Relaxed structures from a DFT study of the 180° domain wall on (10-10) in wurtzite Ga0.500Sc0.500N

They can include metastable forms and reference structures, such as a clean host or a free molecule. Learned potentials proposed many of the starting structures, and made any amorphous part.

The alloy with the wall at one place (54 Ga, 108 N and 54 Sc atoms), relaxed in r2SCAN+rVV10:
216
Lattice="10.1134 0 0.0094 0 10.1741 -0.0024 0.0249 1.6893 26.4858" pbc="T T T"
N 2.845 2.378 0.942
Sc 4.8 5.941 0.914
N 7.735 5.872 0.943
N 7.813 9.113 0.912
Ga 9.681 2.505 1.035
Sc 9.924 5.815 1.019
N 2.601 5.866 0.983
Ga 9.796 9.222 1.04
Ga 4.753 9.293 1.012
Sc 4.967 2.385 1.05
N 2.768 9.341 1.088
N 7.614 2.54 1.159
N 0.146 0.792 1.806
Ga 2.157 0.812 1.855
Ga 7.249 7.545 1.876
N 5.282 7.663 1.884
Sc 7.397 0.638 2.025
N 0.209 4.026 2.024
Sc 2.326 4.091 2.008
N 5.225 4.233 1.972
Ga 7.211 4.274 1.973
N 0.185 7.632 2.006
N 5.331 0.629 2.066
Sc 2.266 7.602 2.067
N 2.606 0.834 3.814
Sc 10.02 0.71 3.908
Ga 4.655 0.773 3.876
Ga 9.741 4.215 3.891
N 7.749 4.339 3.869
Sc 4.954 7.555 3.941
N 7.709 7.574 3.86
Ga 9.732 7.55 3.879
N 7.949 0.59 4.009
N 2.831 4.245 4.048
Sc 4.899 4.216 4.014
N 2.904 7.449 4.041
N 0.267 5.876 4.68
N 5.292 2.348 4.827
Sc 7.428 2.429 4.823
N 0.345 9.077 4.829
N 0.09 2.578 4.912
Ga 2.237 5.871 4.896
Ga 7.308 5.942 4.948
Ga 7.203 9.235 4.891
N 5.173 9.368 4.904
Sc 2.228 2.542 4.991
Sc 2.42 9.208 4.963
N 5.38 5.912 5.121
N 7.766 2.493 6.837
Ga 9.751 2.486 6.836
Sc 10.019 5.877 6.77
N 7.955 5.997 6.781
N 7.667 9.124 6.79
Sc 9.82 9.186 6.788
Sc 4.871 2.444 6.885
N 2.678 5.837 6.904
Ga 4.69 5.849 6.926
N 2.755 2.427 7.033
Sc 4.906 9.198 6.975
N 2.773 9.277 7.058
N 0.117 0.829 7.768
N 0.196 4.072 7.773
N 5.311 4.249 7.813
Sc 7.388 4.258 7.815
Ga 7.259 7.497 7.829
N 0.347 7.579 7.841
Ga 2.145 0.774 7.904
N 5.399 0.76 7.914
Sc 7.451 0.75 7.899
Ga 2.179 4.112 7.867
Ga 2.269 7.563 7.907
N 5.29 7.373 7.982
N 7.851 7.635 9.699
Sc 4.743 0.739 9.833
N 7.814 4.113 9.849
Sc 9.925 4.098 9.844
N 2.612 4.158 9.806
Sc 4.761 4.214 9.808
N 2.742 7.515 9.843
Sc 9.917 7.589 9.823
N 2.583 0.752 9.855
Sc 9.973 0.751 9.912
Ga 4.737 7.476 9.858
N 7.861 0.773 9.953
N 5.341 2.488 10.738
N 5.318 9.118 10.688
Ga 7.27 9.23 10.701
Ga 2.207 2.484 10.827
Ga 7.293 2.465 10.772
Ga 2.212 5.845 10.79
N 0.246 5.855 10.782
Sc 7.341 5.895 10.827
Ga 2.235 9.184 10.841
N 5.239 5.913 10.941
N 0.274 2.434 10.97
N 0.306 9.224 10.985
N 7.768 9.196 12.593
N 2.826 2.53 12.662
Sc 4.917 2.525 12.743
N 7.761 2.556 12.684
N 2.666 5.833 12.744
N 2.791 9.131 12.709
Sc 4.908 9.119 12.736
Ga 9.734 2.446 12.78
N 7.949 5.766 12.784
Sc 9.991 5.799 12.8
Ga 4.71 5.877 12.846
Ga 9.748 9.258 12.787
Ga 7.326 4.191 13.647
Ga 2.153 7.552 13.622
Sc 2.245 10.956 13.631
N 0.268 3.983 13.667
Ga 2.237 4.083 13.655
N 5.322 10.914 13.662
Sc 7.49 10.923 13.716
N 5.334 4.282 13.765
N 5.393 7.411 13.786
Sc 7.535 7.514 13.788
N 0.066 7.66 13.784
N 0.032 10.933 13.793
N 2.26 7.479 15.528
N 2.363 4.061 15.604
N 7.557 4.097 15.591
Sc 0.205 4.04 15.704
Ga 5.478 4.185 15.696
Ga 5.463 7.526 15.717
Ga 0.288 7.566 15.732
Sc 5.197 10.901 15.699
N 2.433 11.068 15.699
N 7.303 10.812 15.785
Ga 0.36 10.95 15.782
N 7.453 7.671 15.882
Sc 2.887 5.804 16.548
N 5.042 5.832 16.605
N 9.961 5.896 16.637
N 4.756 9.083 16.585
Sc 2.709 9.181 16.587
Ga 2.939 2.55 16.659
N 4.95 2.591 16.72
Sc 7.852 5.841 16.706
Ga 7.999 9.3 16.74
N 10.015 9.259 16.712
N 9.864 2.298 16.789
Sc 7.779 2.37 16.755
N 2.285 2.588 18.508
Ga 0.352 2.422 18.635
Sc 0.318 5.769 18.644
N 2.437 5.773 18.606
Ga 0.38 9.249 18.644
N 2.346 9.21 18.609
Sc 5.36 9.271 18.563
N 7.469 9.364 18.631
Ga 5.426 2.444 18.66
Sc 5.364 5.769 18.677
N 7.373 2.411 18.819
N 7.497 5.702 18.782
Ga 2.888 4.12 19.544
N 4.789 11.01 19.525
N 4.817 4.009 19.576
N 4.938 7.563 19.639
Sc 7.934 7.585 19.624
N 10.071 7.59 19.616
N 10.018 10.919 19.611
Sc 2.739 10.984 19.551
Ga 7.963 4.02 19.73
N 9.91 3.992 19.685
Sc 2.81 7.518 19.666
Ga 8.001 10.94 19.66
Ga 0.397 4.077 21.539
N 2.379 4.19 21.456
Ga 0.415 10.887 21.52
Sc 5.321 4.002 21.586
N 7.407 3.957 21.616
N 2.389 10.792 21.601
Sc 5.302 10.924 21.579
N 7.423 10.897 21.555
Sc 0.318 7.506 21.665
N 2.434 7.496 21.745
Sc 5.365 7.572 21.656
N 7.502 7.591 21.653
N 9.876 9.34 22.448
Ga 8.042 2.331 22.481
N 10.052 2.384 22.451
Ga 2.911 5.759 22.52
N 4.902 5.774 22.505
Ga 7.942 9.282 22.524
Sc 2.692 2.431 22.618
N 9.968 5.645 22.625
Sc 7.882 5.758 22.594
Ga 2.915 9.209 22.628
N 4.766 2.368 22.722
N 4.865 9.271 22.723
N 7.538 2.283 24.425
N 2.453 5.613 24.448
N 2.22 9.278 24.412
Ga 5.51 2.3 24.5
Ga 0.411 5.67 24.513
Sc 5.219 5.866 24.518
Sc 0.186 9.25 24.455
N 7.492 9.193 24.505
Sc 0.15 2.508 24.586
N 2.228 2.537 24.623
N 7.299 5.954 24.576
Ga 5.447 9.263 24.576
N 5.122 3.974 25.447
N 10.072 7.379 25.4
Sc 2.601 7.512 25.389
Ga 7.981 7.504 25.442
N 4.715 7.67 25.37
Ga 3.002 4.032 25.486
Sc 7.639 4.155 25.533
Ga 7.958 10.84 25.46
Sc 2.772 10.945 25.503
N 4.951 10.914 25.515
N 9.771 4.254 25.585
N 10.001 10.915 25.608

The alloy with the wall at one place (54 Ga, 108 N and 54 Sc atoms), relaxed in r2SCAN+rVV10:
216
Lattice="10.1134 0 -0.0127 0 10.1741 -0.0015 -0.0331 1.6917 26.476" pbc="T T T"
N 2.762 2.475 0.794
N 2.521 9.128 0.882
N 7.922 9.197 0.908
Sc 10.041 9.17 0.938
Ga 4.744 2.398 0.963
N 7.741 5.741 0.977
Sc 4.875 5.895 1.001
Ga 4.645 9.229 1
Ga 9.764 2.529 1.059
Ga 9.788 5.778 1.063
N 2.781 5.956 1.077
N 7.786 2.514 1.18
N 5.11 0.723 1.892
Sc 7.276 0.681 1.94
N 0.206 0.846 1.888
Sc 2.316 0.78 1.879
N 5.257 4.024 1.853
Sc 2.279 4.153 1.912
Ga 7.218 4.146 1.973
N 0.172 4.163 2.016
Ga 2.149 7.516 1.991
Sc 7.421 7.548 2.001
N 5.327 7.71 1.975
N 0.151 7.384 2.087
Ga 4.711 7.599 3.838
N 2.762 7.66 3.843
Sc 9.86 0.672 3.902
N 2.838 4.11 3.887
Sc 4.905 4.125 3.893
Ga 9.687 4.213 3.887
N 7.68 4.278 3.89
N 7.746 0.588 3.993
N 2.629 0.688 3.961
Sc 4.774 0.687 3.965
Ga 9.788 7.437 4.007
N 7.859 7.491 4.059
N 0.032 2.533 4.838
N 5.236 5.974 4.788
Sc 2.184 2.466 4.902
Sc 7.423 2.451 4.947
N 0.187 5.775 4.905
Sc 2.305 5.841 4.856
Ga 7.203 5.899 4.905
N 5.329 9.101 4.855
Ga 7.261 9.098 4.939
Ga 2.177 9.204 4.906
N 5.282 2.417 4.995
N 0.229 9.068 4.957
N 2.847 5.707 6.849
Ga 9.7 5.835 6.771
Ga 9.724 9.047 6.814
N 2.77 9.289 6.771
Sc 9.976 2.477 6.918
Sc 4.91 5.78 6.875
N 7.681 5.783 6.857
N 7.742 9.019 6.856
Sc 4.869 9.19 6.861
N 2.479 2.374 6.989
Sc 4.684 2.406 6.971
N 7.885 2.552 6.956
N 0.21 7.438 7.702
Ga 2.089 0.601 7.845
N 5.418 0.725 7.831
Sc 7.48 0.721 7.839
Ga 2.165 4.181 7.828
N 0.224 4.32 7.79
Sc 2.291 7.499 7.765
N 0.061 0.516 7.878
Ga 7.258 4.119 7.9
Ga 7.218 7.426 7.896
N 5.323 4.089 7.982
N 5.224 7.478 7.995
N 2.718 4.131 9.678
N 2.763 10.722 9.684
Sc 4.875 0.656 9.789
Ga 9.723 0.7 9.802
Ga 4.679 4.141 9.791
N 7.747 4.15 9.811
Sc 9.848 4.179 9.783
N 7.808 7.345 9.759
Ga 4.675 7.529 9.848
Sc 9.898 7.455 9.763
N 2.662 7.614 9.805
N 7.729 0.826 9.905
N 0.205 2.334 10.582
Sc 2.292 2.35 10.648
N 5.215 2.521 10.735
Ga 7.26 2.51 10.725
Ga 7.152 5.766 10.699
Ga 2.153 9.214 10.726
Sc 2.428 5.845 10.842
N 5.065 5.825 10.785
N 5.349 9.066 10.761
Sc 7.445 9.17 10.845
N 0.069 9.274 10.836
N 0.305 5.816 10.875
Sc 10.095 2.432 12.665
N 2.106 2.466 12.684
N 7.614 2.47 12.736
N 7.244 5.681 12.654
N 2.359 9.122 12.693
Sc 5.379 2.502 12.786
Ga 5.264 5.768 12.778
Ga 0.332 5.917 12.801
Ga 0.295 9.167 12.791
Sc 5.105 9.234 12.8
N 2.296 5.94 12.909
N 7.225 9.356 12.91
N 9.744 7.545 13.557
N 4.705 4.189 13.701
Ga 7.946 4.204 13.708
N 9.925 4.278 13.745
Sc 7.661 7.474 13.673
Sc 2.561 10.964 13.731
N 4.625 11.031 13.71
Sc 2.627 4.121 13.774
N 4.885 7.402 13.799
Ga 2.873 7.52 13.761
N 9.949 10.786 13.806
Ga 7.914 10.93 13.774
N 7.362 4.197 15.603
Sc 0.093 7.555 15.607
N 2.146 7.587 15.556
N 7.269 11.104 15.613
Ga 0.299 4.114 15.666
Sc 5.26 4.218 15.688
Ga 5.386 7.497 15.714
Ga 0.312 10.992 15.738
Sc 5.165 11.011 15.691
N 2.259 4.059 15.829
N 7.434 7.442 15.758
N 2.29 11.087 15.824
N 9.794 2.478 16.491
N 4.756 9.151 16.518
Ga 7.847 2.544 16.556
N 9.932 5.743 16.611
N 4.721 5.953 16.644
Sc 7.813 9.328 16.637
Ga 7.926 5.759 16.653
Sc 2.656 5.891 16.682
Sc 2.619 9.244 16.683
N 9.975 9.352 16.742
Ga 2.807 2.503 16.835
N 4.744 2.554 16.831
N 7.372 2.572 18.516
N 7.347 5.772 18.527
Sc 0.132 2.442 18.578
Ga 5.385 2.515 18.643
Sc 5.207 5.768 18.645
Sc 5.121 9.234 18.571
N 7.182 9.26 18.557
N 2.227 2.464 18.72
Sc 0.236 5.862 18.663
Ga 0.331 9.274 18.692
N 2.373 5.835 18.802
N 2.372 9.24 18.816
N 9.822 7.653 19.548
N 4.838 11.053 19.531
Ga 7.845 4.192 19.553
N 9.784 4.159 19.612
Sc 7.746 7.563 19.569
Sc 7.705 10.936 19.596
N 9.8 10.857 19.587
Ga 2.852 11.015 19.632
N 4.77 4.007 19.727
Ga 2.817 4.083 19.709
Ga 2.837 7.521 19.745
N 4.84 7.511 19.663
N 7.335 4.275 21.473
Sc 0.152 4.144 21.624
N 2.255 4.088 21.593
Ga 5.363 4.151 21.57
N 2.28 7.527 21.629
Sc 5.314 7.507 21.644
Sc 0.134 7.551 21.628
N 7.253 10.837 21.621
Sc 0.266 10.939 21.602
N 2.444 10.998 21.581
Sc 5.137 10.956 21.585
N 7.443 7.561 21.662
N 4.701 5.715 22.441
Ga 2.773 5.772 22.488
Ga 2.796 9.242 22.52
N 9.709 2.434 22.563
Ga 2.897 2.515 22.59
Sc 7.641 2.453 22.585
Ga 7.86 5.857 22.569
N 4.715 9.225 22.566
Ga 7.848 9.264 22.61
N 4.916 2.561 22.694
N 9.811 5.844 22.731
N 9.811 9.252 22.665
N 2.256 2.473 24.444
N 2.323 5.714 24.414
N 7.199 5.866 24.383
N 2.271 9.358 24.391
Sc 5.119 5.822 24.461
Ga 0.316 9.248 24.493
Sc 5.209 9.303 24.548
N 7.303 9.301 24.491
Ga 5.382 2.414 24.627
Sc 0.144 2.511 24.554
Ga 0.322 5.789 24.585
N 7.358 2.361 24.654
Ga 2.847 4.079 25.357
Sc 7.889 7.527 25.383
N 9.892 10.835 25.362
Ga 7.917 10.866 25.446
Ga 2.718 10.98 25.376
N 4.918 4.049 25.515
N -0.012 7.538 25.548
Sc 2.519 7.572 25.479
N 4.666 7.563 25.452
N 4.677 11.05 25.543
Sc 7.633 4.209 25.57
N 9.77 4.291 25.576

The alloy with the wall at one place (54 Ga, 108 N and 54 Sc atoms), relaxed in r2SCAN+rVV10:
216
Lattice="10.1134 0 0 0 10.1741 0 -0.0664 1.6879 26.4762" pbc="T T T"
N 2.76 2.479 0.795
N 2.522 9.129 0.884
N 7.921 9.199 0.906
Sc 10.04 9.175 0.948
Ga 4.741 2.401 0.966
N 7.739 5.743 0.98
Sc 4.875 5.898 1.004
Ga 4.643 9.228 1.004
Ga 9.764 2.532 1.07
Ga 9.786 5.78 1.076
N 2.779 5.959 1.08
N 7.784 2.515 1.181
N 5.099 0.724 1.898
Sc 7.264 0.682 1.933
N 0.211 0.849 1.881
Sc 2.32 0.782 1.881
N 5.253 4.027 1.857
Sc 2.275 4.157 1.914
Ga 7.215 4.147 1.974
N 0.168 4.165 2.014
Ga 2.145 7.519 1.991
Sc 7.419 7.552 2.001
N 5.326 7.71 1.983
N 0.146 7.39 2.082
Ga 4.706 7.601 3.846
N 2.757 7.662 3.845
Sc 9.856 0.673 3.903
N 2.832 4.114 3.892
Sc 4.9 4.13 3.899
Ga 9.682 4.214 3.897
N 7.67 4.278 3.895
N 7.739 0.587 3.982
N 2.623 0.691 3.969
Sc 4.767 0.688 3.975
Ga 9.782 7.444 4.012
N 7.851 7.495 4.063
N 0.029 2.528 4.824
N 5.216 5.976 4.813
Sc 7.403 2.44 4.943
Sc 2.183 2.472 4.906
N 0.192 5.784 4.879
Sc 2.308 5.846 4.863
Ga 7.182 5.901 4.896
N 5.32 9.103 4.865
Ga 7.25 9.108 4.936
Ga 2.174 9.204 4.907
N 5.271 2.422 4.998
N 0.226 9.074 4.958
Ga 9.692 5.843 6.744
N 7.689 5.783 6.837
Ga 9.717 9.057 6.827
N 2.768 9.273 6.779
Sc 9.941 2.44 6.909
N 2.813 5.704 6.874
Sc 4.883 5.773 6.913
N 7.734 9.044 6.852
Sc 4.872 9.178 6.883
N 2.497 2.386 6.999
Sc 4.702 2.425 6.992
N 7.855 2.514 6.956
N 0.13 4.288 7.694
N 0.137 7.431 7.701
Ga 2.126 0.609 7.794
N 5.38 0.723 7.83
Ga 2.108 4.179 7.805
Ga 7.267 7.426 7.834
Sc 2.243 7.501 7.794
N 0.058 0.51 7.895
Sc 7.489 0.715 7.91
Ga 7.316 4.119 7.864
N 5.353 4.099 8.002
N 5.243 7.468 8.004
N 2.15 4.208 9.724
Sc 5.121 0.761 9.842
Sc 0.046 4.179 9.759
N 7.513 7.423 9.826
Sc -0.014 7.566 9.83
N 2.123 7.611 9.834
N 2.391 10.753 9.758
N 7.512 4.123 9.868
Ga 5.402 4.167 9.92
Ga 5.437 7.425 9.918
Ga 0.321 10.776 9.871
N 7.237 0.852 9.969
N 9.945 2.303 10.643
Sc 2.608 2.476 10.707
Ga 7.958 2.416 10.768
N 4.715 2.59 10.766
N 4.849 5.819 10.818
Sc 2.707 5.881 10.773
Ga 2.848 9.107 10.752
N 4.868 9.056 10.781
Ga 7.917 5.766 10.861
Sc 7.697 9.29 10.927
N 9.792 9.326 10.937
N 9.871 5.835 10.955
Sc 0.015 2.436 12.746
N 2.085 2.478 12.69
Sc 5.41 2.515 12.706
N 7.281 5.683 12.689
Ga 5.325 5.763 12.729
N 2.382 9.124 12.688
N 7.647 2.468 12.769
Ga 0.299 5.935 12.805
N 2.234 5.956 12.799
Ga 0.351 9.167 12.752
Sc 5.102 9.245 12.842
N 7.188 9.37 12.936
N 9.751 7.577 13.593
N 4.638 0.899 13.697
Sc 2.638 4.155 13.733
N 4.726 4.191 13.666
Ga 2.87 7.492 13.734
Sc 7.673 7.493 13.702
Sc 2.571 10.977 13.733
Ga 7.967 4.196 13.755
N 9.939 4.296 13.793
N 4.888 7.38 13.79
N 9.98 10.773 13.841
Ga 7.942 10.929 13.803
N 2.167 7.563 15.54
N 7.365 4.191 15.628
Sc 0.112 7.553 15.613
N 7.289 11.101 15.632
Ga 0.327 4.115 15.681
Sc 5.258 4.212 15.666
Ga 5.387 7.486 15.708
Sc 5.182 11.021 15.682
N 2.292 4.059 15.8
N 7.439 7.438 15.773
Ga 0.333 10.985 15.751
N 2.313 11.081 15.827
N 9.815 2.477 16.513
N 4.77 9.152 16.503
Ga 7.864 2.543 16.573
N 9.948 5.741 16.638
N 4.732 5.944 16.643
Sc 7.829 9.323 16.648
Ga 7.939 5.755 16.665
Sc 2.669 5.882 16.686
Sc 2.636 9.232 16.671
Ga 2.826 2.504 16.828
N 4.763 2.555 16.83
N 9.996 9.345 16.765
N 7.385 2.57 18.527
N 7.36 5.77 18.537
Sc 0.147 2.441 18.586
Ga 5.397 2.514 18.644
Sc 5.221 5.763 18.643
Sc 5.13 9.233 18.564
N 7.191 9.258 18.562
N 2.242 2.466 18.714
Sc 0.247 5.862 18.674
Ga 0.348 9.271 18.697
N 2.384 5.832 18.805
N 2.39 9.236 18.808
N 4.848 11.05 19.529
Ga 7.856 4.191 19.561
N 9.795 4.157 19.632
Sc 7.754 7.563 19.574
N 9.831 7.655 19.568
Sc 7.717 10.933 19.601
N 9.814 10.854 19.604
Ga 2.863 11.013 19.628
N 4.781 4.005 19.73
Ga 2.829 4.082 19.711
Ga 2.851 7.519 19.744
N 4.853 7.51 19.659
N 7.343 4.275 21.48
Sc 0.16 4.143 21.63
N 2.264 4.087 21.594
Ga 5.371 4.151 21.573
N 2.29 7.527 21.628
Sc 5.319 7.507 21.644
Sc 0.144 7.551 21.632
N 7.26 10.836 21.623
Sc 0.276 10.939 21.606
N 2.453 10.998 21.578
Sc 5.144 10.955 21.584
N 7.447 7.561 21.666
N 4.707 5.715 22.443
Ga 2.78 5.771 22.488
Ga 2.804 9.242 22.519
N 9.715 2.433 22.579
Ga 2.904 2.514 22.591
Sc 7.647 2.452 22.587
Ga 7.865 5.858 22.572
N 4.722 9.225 22.566
Ga 7.853 9.264 22.611
N 4.922 2.56 22.696
N 9.817 5.845 22.747
N 9.816 9.252 22.68
N 2.261 2.474 24.444
N 2.327 5.715 24.415
N 7.201 5.868 24.385
N 2.275 9.359 24.391
Sc 5.122 5.824 24.463
Ga 0.32 9.248 24.494
Sc 5.211 9.304 24.549
N 7.305 9.301 24.492
Ga 5.384 2.414 24.63
Sc 0.149 2.513 24.556
Ga 0.325 5.791 24.587
N 7.36 2.363 24.656
Ga 2.85 4.081 25.359
Sc 7.89 7.528 25.385
N 9.894 10.836 25.374
Ga 7.919 10.867 25.445
Ga 2.721 10.981 25.377
N 4.92 4.05 25.518
N -0.011 7.54 25.549
Sc 2.521 7.573 25.48
N 4.668 7.565 25.455
N 4.68 11.051 25.547
Sc 7.635 4.21 25.57
N 9.771 4.293 25.588

The alloy with the wall at one place (54 Ga, 108 N and 54 Sc atoms), relaxed in r2SCAN+rVV10:
216
Lattice="10.1134 0 0 0 10.1741 0 -0.0664 1.6879 26.4762" pbc="T T T"
N 2.765 2.48 0.797
N 2.525 9.132 0.886
N 7.926 9.199 0.912
Ga 4.747 2.402 0.967
N 7.745 5.745 0.982
Sc 4.879 5.899 1.006
Ga 4.65 9.234 1.003
Sc 10.044 9.173 0.957
Ga 9.767 2.535 1.077
Ga 9.791 5.783 1.082
N 2.784 5.962 1.083
N 7.789 2.519 1.185
N 5.114 0.727 1.896
Sc 7.279 0.685 1.943
N 0.207 0.85 1.892
Sc 2.317 0.784 1.881
N 5.258 4.028 1.859
Sc 2.281 4.158 1.915
N 0.174 4.169 2.023
Ga 7.22 4.151 1.977
Ga 2.151 7.522 1.995
Sc 7.424 7.552 2.007
N 5.33 7.715 1.978
N 0.152 7.388 2.097
Ga 4.71 7.605 3.837
N 2.761 7.668 3.849
Sc 9.859 0.678 3.918
N 2.836 4.117 3.893
Sc 4.902 4.132 3.897
Ga 9.686 4.219 3.905
N 7.679 4.285 3.896
N 7.746 0.594 3.998
N 2.628 0.693 3.964
Sc 4.773 0.693 3.967
Ga 9.787 7.444 4.031
N 7.859 7.498 4.066
N 0.033 2.539 4.839
N 5.237 5.982 4.787
Sc 2.185 2.471 4.906
Sc 7.415 2.457 4.949
N 0.182 5.78 4.919
Sc 2.298 5.849 4.858
Ga 7.204 5.905 4.91
N 5.329 9.107 4.855
Ga 7.261 9.105 4.945
Ga 2.175 9.212 4.912
N 5.274 2.422 5
N 0.226 9.078 4.971
Ga 9.695 5.84 6.799
Ga 9.717 9.06 6.841
N 2.763 9.301 6.779
Sc 9.965 2.486 6.927
N 2.835 5.719 6.851
Sc 4.9 5.798 6.867
N 7.68 5.792 6.863
N 7.738 9.027 6.866
Sc 4.864 9.194 6.856
N 2.474 2.383 6.996
Sc 4.681 2.416 6.978
N 7.875 2.563 6.956
N 0.206 7.449 7.713
N 5.408 0.723 7.827
Sc 7.474 0.733 7.845
Ga 2.155 4.191 7.827
N 0.211 4.319 7.818
Sc 2.288 7.512 7.774
N 0.047 0.543 7.9
Ga 2.075 0.61 7.856
Ga 7.252 4.13 7.909
Ga 7.217 7.429 7.905
N 5.316 4.116 7.963
N 5.216 7.489 8.005
N 2.714 4.145 9.673
N 2.721 10.72 9.703
Sc 4.833 0.626 9.77
Ga 9.713 0.726 9.848
N 7.725 4.142 9.822
Ga 4.675 4.175 9.768
Sc 9.816 4.152 9.821
N 7.824 7.338 9.762
Sc 9.904 7.464 9.782
N 2.638 7.619 9.819
N 7.723 0.835 9.908
Ga 4.662 7.516 9.853
Sc 2.277 2.359 10.649
N 5.184 2.507 10.614
N 0.192 2.337 10.726
Ga 7.165 2.506 10.731
Ga 7.147 5.769 10.743
Sc 2.366 5.843 10.837
N 5.134 5.832 10.817
N 5.355 9.052 10.775
Ga 2.096 9.219 10.79
Sc 7.408 9.162 10.808
N 0.305 5.8 10.892
N 0.062 9.286 10.857
N 2.745 2.461 12.645
Sc 4.848 2.497 12.637
N 7.791 5.664 12.601
N 7.56 2.467 12.721
Ga 9.749 5.75 12.691
N 2.679 9.11 12.653
Sc 9.758 2.416 12.763
Ga 4.714 5.916 12.798
Sc 4.789 9.068 12.758
Ga 9.712 9.312 12.78
N 2.778 5.985 12.861
N 7.723 9.368 12.87
N 10.061 7.521 13.544
Ga 2.009 7.561 13.615
N 0.233 4.193 13.706
Sc 2.367 4.167 13.739
Ga 7.172 4.166 13.651
N 5.133 4.25 13.654
Sc 7.527 7.448 13.715
Sc 2.393 10.907 13.695
N 5.043 10.902 13.671
Ga 7.11 10.993 13.717
N 5.438 7.396 13.783
N 0.241 10.85 13.767
N 7.341 4.193 15.628
N 2.084 7.571 15.558
Ga 0.332 4.095 15.66
Sc 5.215 4.224 15.725
Sc 0.007 7.535 15.66
Ga 5.437 7.503 15.714
Ga 0.372 10.997 15.715
Sc 5.089 10.988 15.742
N 7.221 11.106 15.652
N 2.355 4.062 15.821
N 7.613 7.465 15.811
N 2.423 11.076 15.811
Ga 7.858 2.539 16.536
N 9.823 2.465 16.485
N 4.757 9.111 16.534
N 9.957 5.687 16.637
N 4.741 5.988 16.641
Ga 7.95 5.727 16.67
Sc 2.669 5.913 16.664
Sc 2.61 9.207 16.673
Sc 7.852 9.375 16.653
N 10.019 9.393 16.753
Ga 2.84 2.506 16.855
N 4.767 2.557 16.861
N 7.411 2.565 18.519
N 7.35 5.76 18.534
Sc 0.131 2.437 18.578
Sc 5.135 9.225 18.581
N 7.197 9.262 18.569
N 2.23 2.46 18.724
Ga 5.421 2.512 18.659
Sc 0.274 5.847 18.671
Sc 5.208 5.769 18.65
Ga 0.357 9.282 18.699
N 2.407 5.832 18.796
N 2.391 9.236 18.816
N 9.843 7.648 19.542
N 4.855 11.05 19.536
Ga 7.861 4.19 19.561
N 9.802 4.156 19.634
Sc 7.765 7.557 19.557
Sc 7.719 10.932 19.612
N 9.816 10.856 19.613
Ga 2.869 11.013 19.633
N 4.788 4.003 19.735
Ga 2.835 4.077 19.712
N 4.855 7.507 19.675
Ga 2.853 7.519 19.751
N 7.349 4.274 21.481
Sc 0.166 4.142 21.633
N 2.269 4.088 21.596
Ga 5.376 4.153 21.578
N 2.283 7.526 21.63
Sc 0.136 7.552 21.624
N 7.26 10.838 21.633
Sc 0.286 10.942 21.612
N 2.462 10.998 21.583
Sc 5.145 10.955 21.593
Sc 5.342 7.507 21.65
N 7.472 7.561 21.657
N 4.712 5.719 22.445
Ga 2.783 5.775 22.489
Ga 2.808 9.237 22.522
N 9.72 2.434 22.585
Ga 2.909 2.517 22.595
Sc 7.652 2.454 22.593
Ga 7.875 5.856 22.573
N 4.726 9.22 22.57
Ga 7.862 9.265 22.614
N 4.927 2.563 22.701
N 9.825 5.846 22.747
N 9.824 9.253 22.681
N 2.264 2.475 24.447
N 2.333 5.717 24.417
N 7.206 5.87 24.384
N 2.28 9.36 24.394
Sc 5.126 5.826 24.465
Ga 0.325 9.249 24.497
N 7.312 9.301 24.494
Ga 5.39 2.417 24.633
Sc 0.152 2.514 24.562
Ga 0.332 5.792 24.589
Sc 5.217 9.304 24.553
N 7.367 2.364 24.662
Ga 2.855 4.083 25.361
Sc 7.897 7.529 25.388
N 9.9 10.836 25.381
Ga 7.924 10.867 25.45
Ga 2.725 10.983 25.379
N 4.925 4.052 25.52
Sc 2.526 7.575 25.484
N 4.673 7.566 25.459
N 4.684 11.052 25.547
Sc 7.639 4.213 25.573
N 9.776 4.296 25.593
N -0.005 7.541 25.554
